Relaxed point defects in W3Ti2N5 (Ama2)

Each is one defect in a periodic cell, named by the atoms that it adds and removes. Nearby atoms may have rearranged, and its site needn't be the most stable one. Unless it was free, the lattice is the bulk crystal's, which may come from another functional.

O in place of one N atom (N39OTi16W24), relaxed in r2SCAN:
80
Lattice="-5.5785 7.1364 -2.4728 0 14.2728 -4.9457 0 -7.1364 -7.4185" pbc="T T T"
N -5.565 11.421 -13.186
W -1.395 7.147 -12.366
W -4.184 9.993 -12.36
W -4.186 12.85 -12.372
N -5.566 4.276 -10.704
N -2.798 4.28 -10.719
N -2.793 7.128 -10.715
N -0.001 7.144 -10.718
N -2.771 9.988 -10.706
N -2.789 12.848 -10.714
N -5.577 15.706 -10.729
W -4.163 2.857 -9.914
Ti -1.39 2.864 -9.874
W -4.184 5.707 -9.897
Ti -1.394 5.697 -9.893
W -1.414 8.536 -9.885
Ti -4.187 8.572 -9.893
Ti -4.187 11.407 -9.874
W -1.415 11.437 -9.871
W -4.186 14.267 -9.897
N -2.8 -2.853 -8.238
N -2.789 -0.002 -8.245
N 0 -0.004 -8.246
O -5.564 2.849 -8.242
N -2.781 2.852 -8.241
N -0.012 2.851 -8.239
N -2.787 5.705 -8.243
N -0.003 5.707 -8.246
N -5.577 8.564 -8.245
N -2.795 8.56 -8.246
N -5.567 11.421 -8.239
N -2.803 11.427 -8.24
N -2.792 14.276 -8.247
Ti -1.411 -4.27 -7.414
Ti -1.395 -1.44 -7.416
Ti -4.165 1.424 -7.415
W -1.393 1.424 -7.427
Ti -4.166 4.283 -7.395
W -1.393 4.278 -7.415
W -4.186 7.127 -7.426
W -1.394 7.143 -7.424
W -4.187 9.994 -7.415
Ti -1.397 10.002 -7.409
Ti -1.396 12.84 -7.419
W -4.185 12.851 -7.427
Ti -4.185 15.711 -7.421
Ti -4.184 18.545 -7.402
N -0.005 -1.44 -5.771
N -2.793 1.428 -5.772
N -5.568 4.282 -5.776
N -2.801 4.286 -5.766
N -2.789 7.137 -5.775
N -0.001 7.137 -5.775
N -2.776 9.989 -5.771
N -0.013 9.99 -5.77
N -2.785 12.846 -5.773
N -0.003 12.847 -5.773
N -5.575 15.702 -5.774
N -2.792 15.704 -5.773
W -1.394 0.008 -4.951
W -4.185 5.714 -4.954
Ti -4.183 8.574 -4.951
W -1.394 8.562 -4.957
W -4.186 14.265 -4.952
W -4.185 2.858 -4.946
Ti -1.395 2.865 -4.928
Ti -1.395 5.7 -4.947
Ti -4.183 11.408 -4.932
W -1.394 11.416 -4.946
N -0.001 0.002 -3.3
N -2.779 2.854 -3.294
N -0.013 2.852 -3.293
N -2.786 5.71 -3.3
N -0.005 5.706 -3.299
N -5.574 8.573 -3.295
N -2.789 8.567 -3.309
W -1.395 1.427 -2.479
W -1.395 4.279 -2.468
W -4.182 7.133 -2.48
W -1.393 7.143 -2.479
